Relaxed structures from a DFT study of these cases:
- an O vacancy near the interface of amorphous HfO2 on amorphous In2O3
- an O vacancy with added 2 F near the interface of amorphous HfO2 on amorphous In2O3

They can include metastable forms and reference structures, such as a clean host or a free molecule. Learned potentials proposed many of the starting structures, and made any amorphous part.

A periodic cell (F2Hf40In52O157), relaxed in HSE06:
251
Lattice="11 0 0 0 11 0 0 0 26.2338" pbc="T T T"
O 10.88 9.494 0.03
Hf 7.715 8.123 0.246
Hf 5.514 5.541 0.336
O 9.514 7.178 0.311
O 5.791 9.471 0.277
O 10.983 4.539 0.394
O 3.822 6.488 0.54
In 9.83 0.231 0.626
O 1.049 0.854 0.559
O 7.736 0.837 0.725
In 1.753 5.697 0.653
O 2.706 3.683 0.989
O 2.75 9.716 1.1
In 5.728 0.364 1.384
In 0.755 2.897 1.401
In 4.249 8.33 1.405
O 3.782 1.298 1.593
O 6.463 7.17 1.629
O 8.637 9.337 1.701
O 9.897 1.964 1.889
In 10.701 8.353 1.932
In 7.945 2.87 2.027
O 5.551 4.647 2.105
O 1.477 7.274 2.103
In 2.107 0.174 2.443
O 6.11 2.053 2.6
In 4.186 3.104 2.682
O 0.998 4.786 2.873
O 8.281 4.742 2.96
O 0.203 10.191 3.087
O 5.643 10.236 3.227
O 1.353 1.976 3.275
In 6.568 5.926 3.425
O 4.181 7.616 3.383
In 7.466 9.228 3.365
In 10.147 5.349 3.613
In 2.341 6.497 3.809
O 10.024 7.449 3.755
In 10.281 1.46 3.914
O 8.245 2.034 4.083
O 3.469 4.552 4.155
In 6.332 0.996 4.54
O 7.181 7.58 4.467
O 2.67 10.595 4.483
O 4.352 2.062 4.62
In 1.557 3.647 4.638
O 10.42 3.445 4.733
In 4.203 9.097 4.866
O 7.876 10.472 4.954
In 0.796 9.639 5.062
O 2.22 8.081 5.316
O 6.411 5.03 5.393
In 8.311 3.579 5.533
O 1.25 5.614 5.562
In 8.949 7.521 5.647
O 10.679 0.49 5.68
O 9.221 5.494 5.673
In 4.776 3.77 5.79
In 3.196 0.93 6.087
O 5.089 10.746 6.126
O 6.678 2.414 6.191
O 1.803 2.572 6.388
O 10.34 8.913 6.458
O 4.636 7.964 6.63
In 8.974 10.572 6.664
In 10.74 4.972 7.034
In 2.595 6.734 6.993
In 6.009 6.364 7.118
O 4.165 5.256 7.19
O 7.573 7.879 7.18
O 4.196 2.395 7.436
O 9.616 3.132 7.409
In 0.33 1.591 7.509
O 1.895 10.938 7.514
In 5.976 1.373 7.809
In 5.733 9.348 7.859
O 1.545 5.014 8.136
O 7.4 10.788 8.084
O 10.044 6.476 8.332
O 10.123 0.102 8.374
In 0.305 9.227 8.548
In 2.947 3.611 8.556
O 7.249 5.189 8.601
O 1.644 7.669 8.553
O 4.722 10.94 8.937
In 8.223 7.184 9.109
O 5.942 7.695 9.131
O 1.48 2.17 9.32
In 8.663 3.501 9.323
In 2.661 0.334 9.503
O 6.603 2.438 9.517
In 0.673 6.056 9.727
O 9.507 8.872 9.709
O 10.425 4.341 9.951
In 8.655 10.822 10.007
O 4.013 4.349 10.126
In 6.004 4.534 10.172
O 1.347 9.957 10.262
O 9.265 1.822 10.603
In 5.643 0.875 10.748
O 6.644 10.041 10.882
O 3.696 1.364 11.023
In 0.369 2.925 11.082
O 7.853 7.316 11.225
In 5.622 8.025 11.177
O 7.776 4.291 11.298
O 3.52 7.503 11.326
O 0.376 7.188 11.43
O 1.617 4.84 11.518
O 5.676 5.926 11.76
In 9.614 8.269 11.844
In 1.897 8.653 11.785
In 3.604 5.429 11.972
O 8.986 10.294 12.096
In 8.287 2.63 12.409
O 6.674 1.294 12.47
O 1.09 1.854 12.733
F 2.508 10.525 12.656
In 7.601 5.855 12.791
In 3.171 2.032 12.889
O 10.189 3.717 12.851
In 0.196 5.542 12.987
O 4.386 3.662 13.103
In 7.074 10.344 13.144
O 5.661 8.811 13.205
O 0.175 8.994 13.312
O 9.441 6.768 13.431
In 10.206 10.795 13.694
F 2.986 8.409 13.81
O 9.254 1.61 13.991
O 7.222 3.633 14.195
O 3.972 5.971 14.212
O 1.465 4.135 14.31
Hf 0.18 2.667 14.519
O 3.712 1.005 14.594
O 6.502 6.234 14.576
O 8.806 9.372 14.655
In 2.319 10.388 14.736
Hf 5.32 4.315 14.791
O 0.772 6.514 14.786
Hf 4.753 7.901 14.809
O 6.913 0.343 15.123
O 0.565 0.556 15.082
Hf 10.473 8.012 15.156
Hf 7.957 2.226 15.59
Hf 2.406 5.525 15.552
O 9.697 3.586 15.659
O 1.219 8.917 15.721
O 3.583 3.86 15.943
O 6.362 8.473 15.89
O 3.963 9.709 15.919
Hf 4.958 0.599 16.173
O 5.917 2.584 16.235
O 9.21 6.463 16.259
O 3.397 7.186 16.381
O 9.165 0.794 16.536
Hf 7.217 6.805 16.533
Hf 8.07 10.04 16.501
O 0.94 2.441 16.567
O 5.761 5.32 16.708
O 10.017 9.267 16.894
Hf 9.42 4.67 17.291
Hf 0.125 0.789 17.371
O 1.754 5.047 17.403
Hf 2.275 8.527 17.375
O 8.052 3.185 17.478
O 6.271 10.702 17.488
O 3.674 1.115 17.61
Hf 2.589 3.114 17.644
O 7.858 8.326 17.839
O 1.501 10.405 17.907
Hf 6.259 3.945 18.004
O 0.685 7.476 18.111
O 7.681 5.564 18.277
O 4.425 3.391 18.56
O 10.635 4.42 18.788
Hf 9.935 8.593 18.843
O 8.502 10.365 18.801
O 1.527 1.676 18.933
O 10.115 1.532 19.022
Hf 6.589 9.654 19.138
O 3.206 9.042 19.163
Hf 2.942 0.141 19.371
Hf 1.229 5.811 19.37
O 5.846 7.82 19.389
O 2.159 3.882 19.641
O 3.149 6.284 19.591
O 9.062 7.171 19.932
O 4.984 10.687 19.935
Hf 0.268 2.906 20.128
O 6.139 4.444 20.089
Hf 7.151 6.378 20.243
O 10.494 9.883 20.275
Hf 8.976 0.564 20.424
Hf 4.113 3.631 20.529
Hf 4.031 7.68 20.521
O 7.23 1.767 20.611
O 0.494 7.42 20.628
O 3.683 1.668 20.794
O 7.222 10.208 21.055
O 0.304 4.889 21.172
O 1.94 10.717 21.211
O 9.627 2.429 21.332
O 8.441 5.103 21.304
O 5.478 6.651 21.52
Hf 5.658 0.74 21.553
Hf 7.446 3.465 21.841
Hf 9.916 6.504 21.85
Hf 0.853 9.072 21.752
O 1.122 2.444 21.987
O 3.223 4.686 21.974
O 7.809 7.548 22.026
O 2.78 8.052 22.056
O 5.391 2.816 22.151
O 9.338 0.085 22.38
O 10.015 8.485 22.657
O 4.273 10.907 22.738
Hf 2.507 1.049 22.808
Hf 8.058 9.527 22.895
Hf 1.343 4.423 23.003
O 6.456 4.771 23.19
O 0.683 6.437 23.171
Hf 10.257 1.743 23.274
Hf 6.467 6.793 23.398
O 6.794 0.291 23.508
O 8.236 2.743 23.503
Hf 4.439 4.385 23.629
O 6.157 8.823 23.634
O 0.848 0.557 23.809
O 3.019 2.8 23.816
O 1.139 8.996 23.85
O 9.266 6.233 23.932
O 10.784 3.61 23.984
O 4.561 6.424 24.004
Hf 2.603 7.282 24.031
O 2.517 5.2 24.473
Hf 5.024 10.283 24.551
Hf 10.463 7.843 24.717
O 8.57 8.976 24.81
O 3.159 0.439 24.871
O 3.496 8.917 24.919
O 9.385 1.081 25.007
Hf 7.459 1.73 25.096
In 9.428 4.66 25.291
O 6.883 6.55 25.426
O 4.983 3.898 25.529
Hf 1.767 10.126 25.537
O 5.502 1.12 25.575
O 1.243 7.284 25.609
In 3.565 2.251 25.88
O 7.896 3.527 26.166

A periodic cell (F2Hf40In52O157, charge +2), relaxed in HSE06:
251
Lattice="11 0 0 0 11 0 0 0 26.2338" pbc="T T T"
O 10.897 9.479 0.028
Hf 5.52 5.528 0.344
O 9.531 7.173 0.33
Hf 7.724 8.12 0.267
O 5.819 9.457 0.268
O 0.006 4.52 0.399
O 3.83 6.482 0.538
In 9.849 0.212 0.644
O 1.072 0.831 0.559
O 7.754 0.824 0.733
In 1.766 5.681 0.679
O 2.727 3.667 0.989
O 2.782 9.695 1.113
In 5.744 0.345 1.382
In 0.778 2.874 1.398
In 4.285 8.311 1.429
O 3.798 1.277 1.587
O 6.457 7.168 1.641
O 8.643 9.321 1.721
O 9.918 1.951 1.894
In 10.703 8.33 1.942
In 7.96 2.844 2.03
O 5.557 4.628 2.104
O 1.482 7.26 2.114
In 2.128 0.154 2.453
O 6.122 2.032 2.606
In 4.199 3.077 2.683
O 1.007 4.765 2.878
O 8.289 4.715 2.967
O 0.205 10.18 3.068
O 5.634 10.205 3.22
O 1.368 1.954 3.278
In 6.571 5.897 3.427
O 4.187 7.577 3.401
In 7.455 9.195 3.375
In 10.154 5.333 3.611
In 2.345 6.467 3.811
O 10.047 7.438 3.783
In 10.298 1.448 3.918
O 8.259 2.004 4.086
O 3.482 4.509 4.159
In 6.33 0.966 4.533
O 7.183 7.544 4.476
O 2.653 10.559 4.495
O 4.351 2.004 4.624
In 1.575 3.615 4.636
O 10.439 3.429 4.767
In 4.182 9.058 4.878
In 0.765 9.584 5.029
O 7.845 10.444 4.967
O 2.203 8.054 5.319
O 6.399 4.982 5.386
In 8.291 3.551 5.516
O 1.265 5.584 5.558
O 10.681 0.457 5.678
O 9.195 5.464 5.653
In 8.943 7.491 5.666
In 4.774 3.711 5.79
In 3.182 0.881 6.094
O 6.675 2.367 6.198
O 5.062 10.682 6.16
O 1.81 2.54 6.402
O 10.325 8.895 6.465
O 4.598 7.9 6.643
In 8.963 10.557 6.655
In 10.731 4.922 6.972
In 2.588 6.708 6.99
In 5.988 6.314 7.079
O 4.146 5.194 7.195
O 7.524 7.841 7.175
O 4.189 2.332 7.445
O 9.613 3.095 7.418
In 0.316 1.565 7.496
O 1.872 10.889 7.556
In 5.967 1.319 7.814
In 5.706 9.3 7.857
O 1.508 4.98 8.125
O 7.389 10.739 8.094
O 9.996 6.432 8.272
O 10.106 0.086 8.373
In 2.93 3.587 8.51
In 0.328 9.247 8.518
O 7.225 5.153 8.58
O 1.632 7.653 8.56
O 4.718 10.898 8.986
In 8.183 7.144 9.081
O 5.919 7.685 9.167
O 1.471 2.139 9.321
In 8.648 3.473 9.301
In 2.652 0.3 9.521
O 6.612 2.378 9.523
In 0.606 6.052 9.656
O 9.498 8.839 9.67
O 10.364 4.363 9.998
In 8.628 10.792 9.975
O 4.001 4.274 10.11
In 5.984 4.48 10.128
O 1.302 9.945 10.32
O 9.297 1.778 10.608
In 5.635 0.84 10.777
O 6.675 10.017 10.939
In 0.345 2.896 11.017
O 3.671 1.274 11.087
O 7.839 7.284 11.221
In 5.638 8.02 11.207
O 7.744 4.23 11.276
O 0.376 7.123 11.412
O 1.642 4.734 11.472
O 3.533 7.498 11.493
O 5.653 5.89 11.723
In 9.611 8.244 11.736
In 1.871 8.609 11.815
In 3.603 5.371 11.93
O 9.03 10.273 12.107
In 8.302 2.588 12.393
O 6.684 1.273 12.493
O 0.978 1.725 12.694
In 7.544 5.772 12.745
F 2.341 10.528 12.733
O 10.192 3.672 12.846
In 3.132 2.022 12.897
In 0.247 5.452 12.889
O 4.358 3.635 13.102
In 10.625 0.008 13.194
In 7.132 10.335 13.17
O 9.42 6.65 13.32
O 5.643 8.842 13.27
O 0.112 8.97 13.273
O 9.289 1.54 13.97
F 2.829 8.502 13.983
O 7.223 3.659 14.179
O 3.951 5.926 14.219
O 1.453 4.078 14.27
O 6.5 6.293 14.533
O 3.789 1.001 14.58
Hf 0.132 2.65 14.562
O 0.816 6.555 14.649
Hf 5.293 4.292 14.793
Hf 4.693 7.816 14.76
O 8.631 9.09 14.837
In 2.328 10.493 14.83
Hf 10.197 7.746 14.87
O 0.578 0.522 15.031
O 6.965 0.328 15.139
Hf 7.974 2.247 15.549
Hf 2.354 5.497 15.538
O 9.691 3.59 15.654
O 3.568 3.853 15.937
O 0.473 8.978 16.114
O 3.739 9.758 16.105
Hf 4.98 0.632 16.212
O 5.92 2.57 16.208
O 9.227 6.403 16.177
O 5.967 8.31 16.158
O 3.207 7.22 16.297
O 9.217 0.862 16.549
Hf 7.182 6.836 16.499
Hf 8.148 10.156 16.503
O 0.96 2.422 16.558
O 5.764 5.306 16.667
O 10.473 9.588 16.969
Hf 9.408 4.67 17.313
Hf 0.16 0.809 17.442
O 1.722 5.043 17.392
O 8.046 3.185 17.457
Hf 2.328 8.584 17.451
O 6.337 10.702 17.468
O 3.747 1.185 17.644
Hf 2.601 3.127 17.666
O 8.069 8.376 17.651
O 1.648 10.474 17.862
Hf 6.274 3.973 18.002
O 7.689 5.601 18.241
O 0.722 7.506 18.186
O 4.434 3.463 18.549
O 10.633 4.439 18.801
O 8.624 10.343 18.763
O 10.14 1.559 19.046
O 1.556 1.683 18.952
Hf 10.053 8.568 18.963
Hf 6.671 9.634 19.117
O 3.248 9.033 19.165
Hf 3.009 0.16 19.397
Hf 1.253 5.816 19.389
O 5.94 7.811 19.353
O 2.185 3.897 19.64
O 3.168 6.322 19.582
O 9.032 7.225 19.941
O 5.057 10.647 19.921
O 6.18 4.438 20.082
Hf 0.293 2.926 20.158
Hf 7.172 6.362 20.283
O 10.563 9.915 20.318
Hf 9.01 0.57 20.446
Hf 4.16 3.627 20.536
Hf 4.081 7.683 20.54
O 7.27 1.757 20.606
O 0.454 7.454 20.629
O 3.744 1.661 20.765
O 7.305 10.187 21.017
O 0.343 4.899 21.173
O 2.002 10.703 21.204
O 8.499 5.087 21.286
O 9.655 2.428 21.354
O 5.51 6.664 21.516
Hf 5.71 0.724 21.562
Hf 7.497 3.453 21.849
Hf 0.902 9.077 21.805
Hf 9.933 6.504 21.894
O 1.168 2.445 21.981
O 3.267 4.68 21.965
O 2.802 8.037 22.047
O 5.436 2.801 22.145
O 7.846 7.513 22.059
O 9.357 0.087 22.391
O 10.041 8.491 22.684
O 4.301 10.904 22.727
Hf 2.539 1.044 22.819
Hf 8.087 9.519 22.908
Hf 1.379 4.415 23.009
O 6.489 4.778 23.157
O 0.719 6.436 23.161
Hf 10.283 1.732 23.299
Hf 6.497 6.79 23.439
O 6.82 0.285 23.476
O 8.264 2.743 23.519
Hf 4.475 4.375 23.63
O 6.172 8.822 23.605
O 0.872 0.533 23.784
O 3.055 2.792 23.811
O 1.176 8.981 23.874
O 10.82 3.603 23.984
O 9.303 6.221 23.952
O 4.591 6.413 24.006
Hf 2.627 7.266 24.054
O 2.554 5.187 24.466
Hf 5.042 10.268 24.549
Hf 10.483 7.842 24.749
O 8.57 8.96 24.821
O 3.178 0.429 24.866
O 3.526 8.906 24.922
O 9.409 1.065 25.017
Hf 7.483 1.723 25.109
In 9.455 4.639 25.303
O 6.907 6.532 25.445
O 5.019 3.884 25.523
O 5.529 1.102 25.565
O 1.262 7.256 25.617
Hf 1.799 10.115 25.565
In 3.595 2.241 25.881
O 7.92 3.507 26.171
